Relaxed structures from a DFT study of S on O's site in HfO2 (P21/c)

They can include metastable forms and reference structures, such as a clean host or a free molecule. Learned potentials proposed many of the starting structures, and made any amorphous part.

A periodic cell (Hf48O95S, charge +4), relaxed in HSE06:
144
Lattice="-4.2489 10.3633 -5.2169 4.2489 10.3633 5.2169 11.0918 -5.1816 -5.2374" pbc="T T T"
Hf 7.66 5.29 -9.044
O 6.321 6.461 -7.868
O 6.678 3.864 -7.757
O 6.549 9.077 -7.69
S 9.033 7.855 -7.568
O 8.513 11.231 -7.084
O 8.497 0.903 -7.048
O 3.383 6.075 -7.048
Hf 5.041 4.925 -6.753
Hf 4.995 10.194 -6.737
Hf 7.315 2.397 -6.326
Hf 2.179 7.56 -6.321
Hf 6.947 7.647 -6.196
O 8.951 8.69 -6.148
O 9.022 -1.716 -6.013
O 3.885 3.456 -6.028
O 9.003 3.616 -6.012
O 3.899 8.648 -6.005
O -1.225 8.73 -5.94
O 5.754 1.26 -5.377
O 10.82 6.45 -5.435
O 0.667 11.643 -5.381
O 10.869 -3.924 -5.34
O 10.831 1.28 -5.335
O 5.608 6.42 -5.292
O 0.587 6.467 -5.328
O 5.743 11.616 -5.335
O 10.904 11.673 -5.343
O 6.212 3.93 -5.145
O 1.107 9.123 -5.114
O 6.145 9.101 -5.055
O 8.102 6.762 -4.742
O 8.06 1.742 -4.462
O 8.069 12.036 -4.46
O 2.97 12.07 -4.466
O 2.886 6.896 -4.415
O -2.16 12.063 -4.319
Hf 4.641 2.795 -4.156
Hf 9.736 2.856 -4.152
Hf -0.282 13.056 -4.224
Hf 9.734 -2.362 -4.149
Hf 9.792 7.942 -4.131
Hf -0.443 7.986 -4.122
Hf 4.567 7.958 -4.06
Hf 4.671 13.177 -4.133
Hf 9.727 13.155 -4.146
Hf 6.86 0.228 -3.754
Hf 11.839 0.278 -3.709
Hf 1.748 5.369 -3.7
Hf 6.868 5.383 -3.716
Hf 12.014 5.392 -3.707
Hf 1.852 10.565 -3.738
Hf 6.857 10.584 -3.676
Hf 12.006 10.59 -3.692
Hf 6.863 15.763 -3.708
O 8.555 9.397 -3.478
O 8.569 -0.855 -3.437
O 3.46 4.268 -3.391
O 8.563 4.303 -3.396
O 3.484 9.473 -3.359
O 3.462 14.642 -3.39
O 8.591 14.665 -3.417
O -1.672 9.605 -3.267
O -1.919 14.343 -3.251
O 5.303 1.341 -2.759
O 10.427 6.524 -2.775
O 0.325 11.601 -2.777
O 10.424 11.698 -2.755
O 10.395 1.374 -2.728
O 0.197 6.49 -2.709
O 5.31 6.504 -2.712
O 5.303 11.696 -2.713
O 5.307 16.88 -2.729
O 0.584 14.226 -2.551
O 5.795 -1.323 -2.52
O 0.668 3.833 -2.478
O 5.805 3.866 -2.532
O 10.895 3.87 -2.521
O 0.723 8.956 -2.498
O 5.783 9.03 -2.475
O 10.9 9.024 -2.532
O 5.789 14.217 -2.502
O 7.604 0.909 -1.868
O 7.682 6.157 -1.928
O 7.639 11.248 -1.855
O 2.514 0.916 -1.787
O 2.532 6.034 -1.835
O 12.733 6.06 -1.845
O 2.537 11.239 -1.798
O 2.505 16.443 -1.827
Hf 4.239 -0.202 -1.556
Hf 9.339 10.145 -1.554
Hf -0.901 4.969 -1.522
Hf 4.236 4.962 -1.535
Hf 9.34 4.985 -1.54
Hf -0.659 10.045 -1.504
Hf 4.235 10.144 -1.482
Hf 4.228 15.335 -1.525
Hf -0.784 15.532 -1.486
Hf 1.325 2.401 -1.074
Hf 6.485 2.415 -1.144
Hf 11.548 2.391 -1.095
Hf 1.378 7.474 -1.073
Hf 6.457 7.569 -1.094
Hf 11.561 7.565 -1.1
Hf 1.364 12.744 -1.121
Hf 6.427 12.725 -1.092
Hf 1.398 17.964 -1.09
O 8.164 3.511 -0.799
O 13.268 3.457 -0.817
O 3.043 8.62 -0.78
O 8.149 8.687 -0.79
O 3.011 13.865 -0.788
O 3.033 3.504 -0.698
O 4.895 6.43 -0.111
O 10.008 6.444 -0.134
O 4.864 11.626 -0.096
O 0.222 3.941 0.144
O 5.408 3.92 0.081
O 10.486 3.916 0.1
O 0.299 9.082 0.11
O 5.353 9.105 0.131
O 10.475 9.107 0.079
O 0.147 14.312 0.09
O 5.335 14.286 0.107
O 0.222 19.467 0.081
O 2.124 6.75 0.79
O 7.228 6.865 0.757
O 12.326 6.879 0.782
O 7.196 12.046 0.772
O 2.034 12.099 0.779
O 2.079 17.307 0.823
Hf 3.8 7.978 1.071
Hf 8.911 8 1.069
Hf 3.778 13.163 1.089
Hf 6.053 5.402 1.495
Hf 6.009 10.584 1.535
O 2.602 9.463 1.806
O 7.697 9.453 1.847
O 2.599 14.665 1.826
O 4.435 6.492 2.488
O 4.433 11.692 2.505
O 4.918 9.014 2.72
Hf 3.343 10.147 3.666

A periodic cell (Hf48O95S, charge +3, net moment 1 μB), relaxed in HSE06:
144
Lattice="-4.2489 10.3633 -5.2169 4.2489 10.3633 5.2169 11.0918 -5.1816 -5.2374" pbc="T T T"
Hf 7.633 5.275 -9.034
O 6.269 6.45 -7.879
O 6.672 3.851 -7.754
O 6.579 9.036 -7.713
S 9.1 7.447 -7.45
O 8.483 0.893 -7.059
O 3.364 6.05 -7.034
O 8.465 11.17 -7.004
Hf 5.03 4.913 -6.757
Hf 5.021 10.195 -6.765
Hf 7.315 2.386 -6.323
Hf 2.181 7.566 -6.322
Hf 6.94 7.614 -6.212
O 8.969 8.531 -6.223
O 9.029 -1.718 -6.021
O 3.892 3.43 -6.039
O 8.998 3.598 -6.018
O 3.92 8.63 -6.026
O -1.227 8.704 -5.96
O 5.748 1.254 -5.372
O 10.833 6.433 -5.399
O 10.88 11.647 -5.37
O 0.641 11.651 -5.363
O 10.855 -3.939 -5.339
O 10.847 1.259 -5.347
O 5.601 6.403 -5.294
O 0.594 6.464 -5.332
O 5.731 11.61 -5.337
O 6.209 3.921 -5.14
O 1.101 9.122 -5.116
O 6.163 9.099 -5.078
O 8.062 6.79 -4.66
O 8.063 1.729 -4.461
O 2.962 12.082 -4.455
O 2.877 6.92 -4.397
O 8.035 12.068 -4.436
O -2.186 12.047 -4.302
Hf 9.748 -2.36 -4.152
Hf 9.725 13.131 -4.169
Hf -0.374 13.17 -4.164
Hf 4.637 2.796 -4.149
Hf 9.76 2.821 -4.149
Hf 9.781 7.93 -4.117
Hf -0.462 7.988 -4.131
Hf 4.571 7.969 -4.07
Hf 4.667 13.177 -4.14
Hf 6.858 0.225 -3.741
Hf 11.97 0.227 -3.715
Hf 1.744 5.379 -3.7
Hf 6.864 5.368 -3.702
Hf 12.007 5.392 -3.71
Hf 1.823 10.585 -3.746
Hf 6.854 10.581 -3.685
Hf 11.981 10.579 -3.721
Hf 6.865 15.759 -3.713
O 8.564 9.42 -3.499
O 8.573 -0.857 -3.442
O 3.472 4.304 -3.419
O 8.57 4.289 -3.402
O 3.487 9.497 -3.39
O 3.484 14.665 -3.407
O 8.601 14.669 -3.437
O -1.685 9.581 -3.291
O 5.297 1.339 -2.753
O 10.418 6.519 -2.76
O 0.33 11.624 -2.771
O 10.413 11.689 -2.761
O 10.417 1.351 -2.732
O 0.188 6.5 -2.721
O 5.302 6.506 -2.711
O 5.302 11.697 -2.717
O 5.31 16.884 -2.733
O 5.793 -1.323 -2.513
O 0.661 3.837 -2.489
O 5.792 3.855 -2.522
O 10.899 3.86 -2.527
O 0.701 8.977 -2.502
O 5.786 9.026 -2.492
O 10.895 9.017 -2.531
O 0.686 14.203 -2.519
O 5.795 14.212 -2.506
O 7.6 0.898 -1.853
O 7.66 6.12 -1.896
O 2.486 0.877 -1.774
O 2.499 6.009 -1.797
O 12.719 6.048 -1.832
O 2.536 11.23 -1.795
O 7.624 11.226 -1.842
O 2.515 16.436 -1.825
Hf 9.336 10.145 -1.555
Hf -0.814 15.456 -1.587
Hf 4.228 -0.195 -1.536
Hf -0.904 4.978 -1.527
Hf 4.223 4.959 -1.53
Hf 9.334 4.967 -1.539
Hf -0.698 10.06 -1.509
Hf 4.235 10.149 -1.5
Hf 4.234 15.338 -1.53
Hf 1.312 2.397 -1.09
Hf 6.45 2.401 -1.12
Hf 11.537 2.373 -1.108
Hf 1.365 7.503 -1.077
Hf 6.449 7.565 -1.098
Hf 11.559 7.562 -1.093
Hf 1.375 12.737 -1.112
Hf 6.421 12.722 -1.092
Hf 1.37 17.937 -1.098
O 3.053 3.429 -0.789
O 13.271 3.432 -0.849
O 8.154 3.496 -0.802
O 3.063 8.615 -0.814
O 8.159 8.665 -0.811
O 3.033 13.852 -0.796
O 4.882 6.439 -0.113
O 10.005 6.438 -0.131
O 4.861 11.626 -0.099
O 0.247 3.916 0.135
O 5.384 3.938 0.089
O 10.48 3.915 0.092
O 0.282 9.091 0.1
O 5.364 9.113 0.116
O 10.473 9.107 0.083
O 0.112 14.291 0.076
O 5.346 14.291 0.106
O 0.215 19.457 0.076
O 2.062 6.913 0.828
O 7.215 6.884 0.764
O 12.319 6.89 0.792
O 2.035 12.112 0.8
O 7.182 12.063 0.79
O 2.062 17.296 0.816
Hf 3.802 7.989 1.065
Hf 8.907 8 1.07
Hf 3.779 13.169 1.088
Hf 6.051 5.402 1.496
Hf 6.006 10.578 1.535
O 2.652 4.394 1.743
O 2.625 9.511 1.78
O 7.709 9.472 1.829
O 2.594 14.675 1.808
O 4.455 6.509 2.489
O 4.431 11.701 2.506
O 4.915 9.018 2.714
Hf 3.337 10.144 3.662

A periodic cell (Hf48O95S, charge +2), relaxed in HSE06:
144
Lattice="-4.2489 10.3633 -5.2169 4.2489 10.3633 5.2169 11.0918 -5.1816 -5.2374" pbc="T T T"
Hf 7.745 5.358 -8.928
O 6.161 6.497 -7.943
O 6.645 3.857 -7.727
O 6.658 9.02 -7.733
O 8.476 0.912 -7.075
O 8.499 6.054 -7.076
O 3.363 6.016 -7.016
O 8.469 11.217 -7.044
Hf 5.093 4.959 -6.744
Hf 5.094 10.145 -6.739
Hf 7.308 2.408 -6.324
Hf 2.231 7.505 -6.303
Hf 7.304 7.538 -6.329
O 9.021 8.62 -6.05
O -1.361 8.762 -6.125
O 9.024 -1.707 -6.027
O 3.91 3.437 -6.016
O 9.017 3.496 -5.993
O 3.92 8.625 -6.033
O 5.757 1.274 -5.352
O 10.876 6.437 -5.352
O 10.807 11.567 -5.356
O 0.749 11.656 -5.357
O 10.801 -3.918 -5.334
O 10.85 1.26 -5.344
O 5.736 6.436 -5.335
O 0.604 6.453 -5.334
O 5.724 11.62 -5.333
O 6.222 3.931 -5.119
O 1.075 9.091 -5.144
O 6.225 9.103 -5.118
O 8.08 1.728 -4.446
O 2.923 6.911 -4.4
O 8.062 6.881 -4.445
O 2.969 12.114 -4.397
O 8.025 12.072 -4.435
O -2.255 12.226 -4.386
Hf 4.653 2.813 -4.151
Hf 9.767 7.982 -4.153
Hf -0.444 13.168 -4.154
Hf 9.746 -2.404 -4.121
Hf 9.786 2.83 -4.141
Hf -0.45 7.94 -4.089
Hf 4.668 7.98 -4.14
Hf 4.681 13.175 -4.118
Hf 9.722 13.159 -4.13
Hf 6.951 0.226 -3.769
Hf 11.976 0.233 -3.696
Hf 1.767 5.391 -3.692
Hf 6.884 5.395 -3.705
Hf 12.008 5.405 -3.716
Hf 1.786 10.597 -3.698
Hf 6.871 10.568 -3.699
Hf 11.973 10.571 -3.729
Hf 6.866 15.757 -3.703
O 8.628 -0.849 -3.436
O 3.492 4.339 -3.443
O 8.59 4.302 -3.397
O 3.485 9.5 -3.435
O 8.587 9.48 -3.416
O 3.48 14.69 -3.417
O 8.576 14.668 -3.412
O -1.683 9.359 -3.322
O 5.352 1.33 -2.755
O 0.18 11.689 -2.763
O 10.411 1.343 -2.723
O 0.184 6.536 -2.717
O 5.304 6.497 -2.724
O 10.44 6.523 -2.736
O 5.312 11.693 -2.712
O 10.415 11.701 -2.746
O 5.299 16.874 -2.724
O 5.907 -1.397 -2.551
O 5.792 3.839 -2.515
O 0.633 3.897 -2.493
O 10.92 3.861 -2.517
O 0.688 9.03 -2.516
O 5.783 9.015 -2.509
O 10.909 9.037 -2.521
O 0.676 14.199 -2.516
O 5.784 14.203 -2.487
O 7.594 0.844 -1.809
O 2.474 6.003 -1.773
O 7.632 6.067 -1.817
O 12.763 6.074 -1.828
O 2.496 11.231 -1.817
O 7.612 11.234 -1.797
O 2.497 16.446 -1.823
Hf 4.598 -0.173 -1.584
Hf 4.215 10.149 -1.551
Hf -0.945 5.005 -1.526
Hf 4.223 4.96 -1.546
Hf 9.362 4.989 -1.539
Hf -0.885 10.141 -1.519
Hf 9.34 10.16 -1.541
Hf -0.922 15.288 -1.545
Hf 4.211 15.337 -1.533
Hf 6.519 2.432 -1.089
Hf 11.541 2.373 -1.101
Hf 6.45 7.548 -1.103
Hf 1.328 7.563 -1.081
Hf 11.561 7.57 -1.106
Hf 1.33 12.745 -1.087
Hf 6.438 12.736 -1.076
Hf 1.194 17.825 -1.114
Hf 1.197 2.536 -1.017
O 3.079 3.304 -0.931
O 8.198 3.489 -0.793
O 13.257 3.456 -0.838
O 3.058 8.626 -0.822
O 8.14 8.68 -0.775
O 3.052 13.829 -0.795
S 2.406 -0.004 -0.602
O 4.876 6.447 -0.123
O 9.979 6.466 -0.12
O 4.875 11.604 -0.107
O 0.225 3.94 0.104
O 5.337 3.948 0.085
O 10.489 3.94 0.102
O 0.262 9.11 0.107
O 5.36 9.111 0.089
O 10.475 9.123 0.081
O 0.244 14.271 0.101
O 5.358 14.291 0.12
O 0.169 19.392 0.127
O 2.081 17.245 0.731
O 2.046 6.933 0.821
O 7.175 6.936 0.81
O 12.278 6.914 0.806
O 2.104 12.083 0.802
O 7.168 12.071 0.894
Hf 3.769 7.974 1.067
Hf 8.906 7.993 1.066
Hf 3.797 13.179 1.083
Hf 5.988 10.497 1.447
Hf 6.013 5.401 1.507
O 2.631 4.338 1.742
O 2.656 9.53 1.794
O 2.601 14.676 1.803
O 7.774 9.586 1.897
O 4.41 6.491 2.485
O 4.657 11.712 2.549
O 4.924 8.997 2.697
Hf 3.352 10.132 3.711

A periodic cell (Hf48O95S, charge +3, net moment 1 μB), relaxed in HSE06:
144
Lattice="-4.2489 10.3633 -5.2169 4.2489 10.3633 5.2169 11.0918 -5.1816 -5.2374" pbc="T T T"
Hf 7.637 5.317 -8.877
O 6.135 6.503 -7.927
O 6.636 3.861 -7.711
O 6.65 9.021 -7.731
O 8.472 0.916 -7.075
O 8.501 6.101 -7.122
O 8.483 11.224 -7.061
O 3.354 6.013 -7.015
Hf 5.066 4.959 -6.72
Hf 5.09 10.149 -6.739
Hf 7.304 2.406 -6.315
Hf 2.236 7.51 -6.301
Hf 7.297 7.553 -6.313
O 9.035 -1.705 -6.025
O 3.9 3.439 -6.008
O 9.016 3.513 -6.02
O 3.923 8.626 -6.036
O 9.009 8.641 -6.027
O -1.327 8.843 -6.031
O 10.876 6.439 -5.356
O 0.734 11.645 -5.362
O 10.819 11.57 -5.361
O 10.845 -3.903 -5.303
O 5.756 1.276 -5.35
O 10.851 1.254 -5.342
O 5.735 6.437 -5.327
O 0.604 6.466 -5.33
O 5.717 11.623 -5.337
O 6.215 3.929 -5.113
O 1.098 9.092 -5.141
O 6.223 9.104 -5.115
O -2.059 11.957 -4.558
O 8.083 1.734 -4.454
O 8.07 6.868 -4.454
O 8.022 12.055 -4.453
O 2.932 6.906 -4.408
O 2.959 12.12 -4.402
Hf -0.369 13.194 -4.151
Hf 9.732 -2.394 -4.119
Hf 4.648 2.809 -4.146
Hf 9.789 2.837 -4.148
Hf -0.441 7.948 -4.084
Hf 4.669 7.979 -4.139
Hf 9.765 7.985 -4.148
Hf 9.696 13.142 -4.132
Hf 4.677 13.179 -4.121
Hf 6.948 0.234 -3.774
Hf 11.975 0.23 -3.691
Hf 1.77 5.402 -3.698
Hf 6.884 5.393 -3.703
Hf 12.011 5.404 -3.716
Hf 1.794 10.597 -3.698
Hf 6.863 10.565 -3.696
Hf 11.969 10.575 -3.731
Hf 6.864 15.756 -3.706
O 8.624 -0.841 -3.44
O 3.481 4.328 -3.432
O 8.59 4.299 -3.399
O -1.682 9.423 -3.381
O 3.481 9.495 -3.432
O 8.578 9.47 -3.403
O 3.479 14.697 -3.41
O 8.578 14.666 -3.406
O 5.341 1.323 -2.754
O 0.198 11.71 -2.758
O 10.415 1.346 -2.729
O 0.185 6.538 -2.714
O 5.304 6.497 -2.722
O 10.451 6.522 -2.735
O 5.307 11.694 -2.716
O 10.413 11.707 -2.745
O 5.303 16.881 -2.725
O 5.907 -1.389 -2.554
O 5.786 3.838 -2.51
O 0.625 3.904 -2.502
O 10.923 3.864 -2.522
O 0.667 9.039 -2.516
O 5.78 9.015 -2.508
O 10.909 9.043 -2.521
O 0.688 14.221 -2.515
O 5.784 14.207 -2.491
O 7.593 0.849 -1.817
O 2.479 6.017 -1.786
O 7.639 6.077 -1.823
O 12.781 6.088 -1.831
O 2.499 11.235 -1.818
O 7.613 11.247 -1.806
O 2.518 16.488 -1.824
Hf 4.597 -0.195 -1.587
Hf 4.223 4.974 -1.551
Hf 4.208 10.147 -1.553
Hf -0.956 5.018 -1.529
Hf 9.362 4.989 -1.542
Hf -0.888 10.167 -1.529
Hf 9.336 10.164 -1.542
Hf -0.92 15.284 -1.54
Hf 4.219 15.347 -1.534
Hf 6.523 2.427 -1.098
Hf 11.534 2.371 -1.111
Hf 1.193 2.579 -1.054
Hf 1.325 7.565 -1.08
Hf 6.452 7.55 -1.106
Hf 11.562 7.574 -1.11
Hf 1.335 12.748 -1.085
Hf 6.432 12.738 -1.083
Hf 1.209 17.846 -1.095
O 3.059 3.342 -0.897
O 8.193 3.492 -0.795
O 13.247 3.46 -0.837
O 3.046 8.632 -0.813
O 8.127 8.704 -0.756
O 3.048 13.845 -0.79
S 2.382 0.091 -0.491
O 4.882 6.448 -0.12
O 9.977 6.473 -0.122
O 4.867 11.607 -0.112
O 0.246 3.921 0.118
O 10.487 3.94 0.099
O 5.349 3.952 0.091
O 0.263 9.112 0.105
O 5.347 9.103 0.084
O 10.476 9.124 0.079
O 0.241 14.272 0.1
O 5.357 14.298 0.117
O 0.144 19.385 0.142
O 2.082 17.264 0.744
O 2.063 6.905 0.81
O 7.184 6.943 0.803
O 12.28 6.909 0.801
O 2.111 12.079 0.797
O 7.169 12.06 0.884
Hf 3.766 7.97 1.07
Hf 8.912 7.995 1.062
Hf 3.791 13.19 1.07
Hf 5.98 10.494 1.412
Hf 6.028 5.425 1.516
O 2.589 4.236 1.764
O 2.666 9.526 1.809
O 2.598 14.683 1.801
O 7.744 9.581 1.94
O 4.416 6.503 2.492
O 4.701 11.708 2.566
O 4.954 9.027 2.726
Hf 3.347 10.131 3.722

A periodic cell (Hf48O95S, charge +2), relaxed in HSE06:
144
Lattice="-4.2489 10.3633 -5.2169 4.2489 10.3633 5.2169 11.0918 -5.1816 -5.2374" pbc="T T T"
Hf 7.571 5.158 -8.944
O 6.131 6.461 -7.908
O 6.636 3.824 -7.72
O 6.572 9.096 -7.713
O 8.592 6.128 -7.164
O 8.471 11.229 -7.054
O 8.473 0.87 -7.042
O 3.347 6.047 -7.026
Hf 5.045 10.169 -6.754
Hf 5.041 4.972 -6.725
Hf 7.296 2.357 -6.301
Hf 2.184 7.571 -6.321
Hf 7.218 7.661 -6.279
O 9.005 3.523 -6.068
O 9.075 -1.745 -6.028
O 3.887 3.46 -6.003
O -1.206 8.635 -6.036
O 3.905 8.643 -6.021
O 8.989 8.692 -6.019
O 10.853 1.233 -5.353
O 10.856 6.406 -5.374
O 10.841 11.592 -5.354
O 5.734 1.252 -5.34
O 5.713 6.446 -5.319
O 0.619 6.456 -5.342
O 5.716 11.611 -5.344
O 0.627 11.661 -5.325
O 6.21 3.926 -5.121
O 1.101 9.129 -5.123
O 6.21 9.094 -5.109
O 8.066 6.852 -4.509
O 8.016 12.045 -4.458
O 8.056 1.719 -4.448
O 2.92 6.902 -4.408
O 2.928 12.107 -4.427
Hf 9.762 2.815 -4.154
Hf -0.47 7.98 -4.166
Hf 9.761 7.983 -4.162
Hf 9.689 13.096 -4.166
Hf 9.773 -2.378 -4.12
Hf 4.64 2.798 -4.134
Hf 4.634 7.966 -4.122
Hf -0.194 13.246 -4.104
Hf 4.663 13.175 -4.143
Hf 6.86 0.21 -3.722
Hf 12.008 0.235 -3.721
Hf 1.754 5.401 -3.71
Hf 6.868 5.393 -3.707
Hf 11.986 5.397 -3.716
Hf 1.806 10.573 -3.715
Hf 6.853 10.563 -3.689
Hf 11.973 10.565 -3.724
Hf 6.878 15.756 -3.716
O -1.644 9.562 -3.475
O 8.565 -0.889 -3.441
O 3.444 4.273 -3.366
O 8.581 4.3 -3.425
O 3.497 9.498 -3.423
O 8.569 9.457 -3.411
O 3.501 14.694 -3.43
O 8.597 14.652 -3.417
S -2.386 12.476 -3.141
O 5.295 1.331 -2.729
O 10.41 1.362 -2.748
O 0.193 6.511 -2.734
O 5.281 6.487 -2.71
O 10.43 6.521 -2.748
O 0.269 11.695 -2.727
O 5.301 11.69 -2.727
O 10.41 11.689 -2.739
O 5.316 16.884 -2.741
O 5.788 -1.326 -2.512
O 5.776 3.843 -2.511
O 0.66 3.851 -2.518
O 10.9 3.864 -2.534
O 0.679 9.007 -2.52
O 5.787 9.011 -2.504
O 10.907 9.029 -2.521
O 0.738 14.228 -2.498
O 5.8 14.202 -2.512
O 7.603 0.882 -1.846
O 2.481 5.995 -1.778
O 7.628 6.077 -1.841
O 12.747 6.06 -1.836
O 2.513 11.206 -1.796
O 7.621 11.243 -1.828
O 2.527 16.421 -1.806
O 2.466 0.869 -1.717
Hf 4.214 -0.199 -1.525
Hf -0.917 4.984 -1.532
Hf 4.209 4.953 -1.516
Hf 9.338 4.98 -1.546
Hf -0.775 10.084 -1.528
Hf 4.23 10.145 -1.518
Hf 9.329 10.136 -1.543
Hf -0.897 15.35 -1.539
Hf 4.245 15.333 -1.54
Hf 1.275 2.437 -1.193
Hf 6.471 2.387 -1.128
Hf 11.518 2.373 -1.128
Hf 1.349 7.532 -1.088
Hf 6.441 7.56 -1.094
Hf 11.568 7.559 -1.105
Hf 1.356 12.73 -1.076
Hf 6.434 12.731 -1.088
Hf 1.332 17.906 -1.098
O 13.241 3.448 -0.839
O 8.178 3.461 -0.828
O 3.063 8.614 -0.829
O 8.152 8.659 -0.797
O 3.062 13.82 -0.824
O 3.037 3.351 -0.687
O -0.073 1.209 -0.095
O 4.873 6.449 -0.111
O 10.007 6.446 -0.13
O 4.871 11.62 -0.114
O 0.306 3.871 0.14
O 10.475 3.923 0.089
O 5.441 3.986 0.076
O 0.256 9.086 0.091
O 5.358 9.116 0.115
O 10.482 9.102 0.087
O 0.237 14.264 0.098
O 5.356 14.302 0.103
O 0.177 19.386 0.086
O 2.046 6.949 0.811
O 7.2 6.928 0.791
O 12.34 6.87 0.773
O 2.065 12.09 0.799
O 7.169 12.079 0.818
O 2.05 17.281 0.808
Hf 3.795 7.985 1.076
Hf 8.916 8.006 1.076
Hf 3.778 13.174 1.055
Hf 6.058 5.453 1.524
Hf 6.003 10.568 1.53
O 2.739 4.455 1.709
O 2.623 9.506 1.791
O 7.726 9.51 1.818
O 2.611 14.684 1.796
O 4.468 6.537 2.503
O 4.433 11.714 2.481
O 4.92 9.038 2.724
Hf 3.338 10.127 3.67

A periodic cell (Hf48O95S), relaxed in HSE06:
144
Lattice="-4.2489 10.3633 -5.2169 4.2489 10.3633 5.2169 11.0918 -5.1816 -5.2374" pbc="T T T"
Hf 7.582 5.175 -8.838
O 6.078 6.453 -7.925
O 6.577 3.761 -7.692
O 6.645 9.028 -7.746
O 8.443 0.825 -7.019
O 3.328 6.022 -7.005
O 8.464 11.198 -7.022
O 8.311 5.785 -6.81
Hf 5.1 10.124 -6.767
Hf 5.046 4.964 -6.714
Hf 7.332 7.516 -6.367
Hf 7.301 2.339 -6.285
Hf 2.187 7.565 -6.307
O 9.041 -1.751 -6.054
O 9.067 3.356 -6.065
O 9.064 8.592 -6.115
O 3.899 3.436 -6.013
O 3.912 8.63 -6.038
O -1.208 8.656 -6.009
O 10.845 -3.974 -5.369
O 10.863 1.278 -5.35
O 10.841 6.437 -5.351
O 5.731 1.238 -5.328
O 5.722 6.434 -5.328
O 0.622 6.452 -5.329
O 5.721 11.607 -5.349
O 10.845 11.602 -5.347
O 0.636 11.661 -5.318
O 6.213 3.915 -5.107
O 1.1 9.13 -5.11
O 6.229 9.093 -5.139
O 8.039 1.721 -4.397
O 2.927 6.922 -4.408
O 8.017 6.962 -4.407
O 2.923 12.117 -4.41
O 8.007 12.071 -4.438
Hf 9.807 -2.403 -4.159
Hf 9.776 2.792 -4.153
Hf 4.665 7.981 -4.152
Hf 9.761 7.984 -4.163
Hf 9.703 13.107 -4.151
Hf 4.652 2.802 -4.125
Hf -0.466 7.996 -4.131
Hf 4.662 13.172 -4.143
Hf -0.222 13.277 -4.111
S -2.44 12.458 -3.866
Hf 6.881 0.193 -3.696
Hf 12.032 0.223 -3.732
Hf 1.762 5.409 -3.697
Hf 6.883 5.403 -3.723
Hf 11.98 5.4 -3.719
Hf 1.776 10.58 -3.685
Hf 6.854 10.554 -3.715
Hf 11.979 10.562 -3.716
Hf 6.878 15.76 -3.71
O 8.61 4.335 -3.462
O 8.601 9.512 -3.455
O 8.596 -0.894 -3.44
O 3.484 4.329 -3.42
O -1.672 9.502 -3.408
O 3.495 9.506 -3.429
O 3.511 14.709 -3.434
O 8.586 14.662 -3.425
O 5.31 1.33 -2.717
O 10.434 1.326 -2.747
O 0.189 6.523 -2.723
O 5.309 6.517 -2.726
O 10.413 6.518 -2.746
O 0.238 11.727 -2.705
O 5.304 11.694 -2.734
O 10.406 11.664 -2.74
O 5.311 16.891 -2.733
O 5.786 -1.328 -2.499
O 5.794 3.844 -2.517
O 10.902 3.843 -2.525
O 0.684 3.861 -2.51
O 0.658 9.038 -2.51
O 5.796 9.024 -2.512
O 10.898 9.015 -2.521
O 0.761 14.242 -2.494
O 5.795 14.2 -2.505
O 7.621 0.849 -1.812
O 2.492 6.046 -1.789
O 7.612 6.042 -1.812
O 12.708 6.031 -1.822
O 2.518 11.224 -1.794
O 7.609 11.224 -1.819
O 2.533 16.436 -1.798
O 2.486 0.88 -1.742
Hf 4.218 -0.195 -1.513
Hf -0.902 4.983 -1.525
Hf 4.229 4.983 -1.536
Hf 9.341 4.976 -1.549
Hf -0.932 10.141 -1.501
Hf 9.333 10.145 -1.548
Hf 4.231 10.15 -1.528
Hf -0.885 15.348 -1.54
Hf 4.24 15.333 -1.529
Hf 1.323 2.429 -1.116
Hf 6.476 2.377 -1.12
Hf 11.528 2.366 -1.119
Hf 1.324 7.578 -1.091
Hf 6.446 7.562 -1.101
Hf 11.562 7.557 -1.099
Hf 1.341 12.734 -1.072
Hf 6.438 12.728 -1.089
Hf 1.33 17.924 -1.076
O 3.11 3.431 -0.806
O 8.196 3.439 -0.845
O 13.257 3.431 -0.839
O 3.06 8.64 -0.821
O 8.165 8.644 -0.82
O 3.064 13.821 -0.817
O 9.987 6.438 -0.126
O 4.875 6.469 -0.111
O 4.874 11.623 -0.114
O 10.477 3.924 0.093
O 0.205 4 0.057
O 5.467 4.004 0.067
O 0.233 9.126 0.101
O 5.365 9.123 0.112
O 10.477 9.101 0.097
O 0.249 14.283 0.103
O 5.363 14.3 0.107
O 0.194 19.401 0.125
O 7.197 6.94 0.793
O 12.304 6.899 0.795
O 2.037 6.982 0.824
O 2.065 12.096 0.809
O 7.172 12.088 0.824
O 2.059 17.272 0.821
Hf 3.793 8.002 1.082
Hf 8.916 8.005 1.079
Hf 3.793 13.176 1.077
Hf 6.054 5.458 1.527
Hf 6.001 10.582 1.539
O 2.815 4.55 1.71
O 2.626 9.524 1.785
O 7.729 9.51 1.819
O 2.622 14.684 1.795
O 4.485 6.566 2.517
O 4.44 11.717 2.492
O 4.925 9.054 2.736
Hf 3.336 10.141 3.693
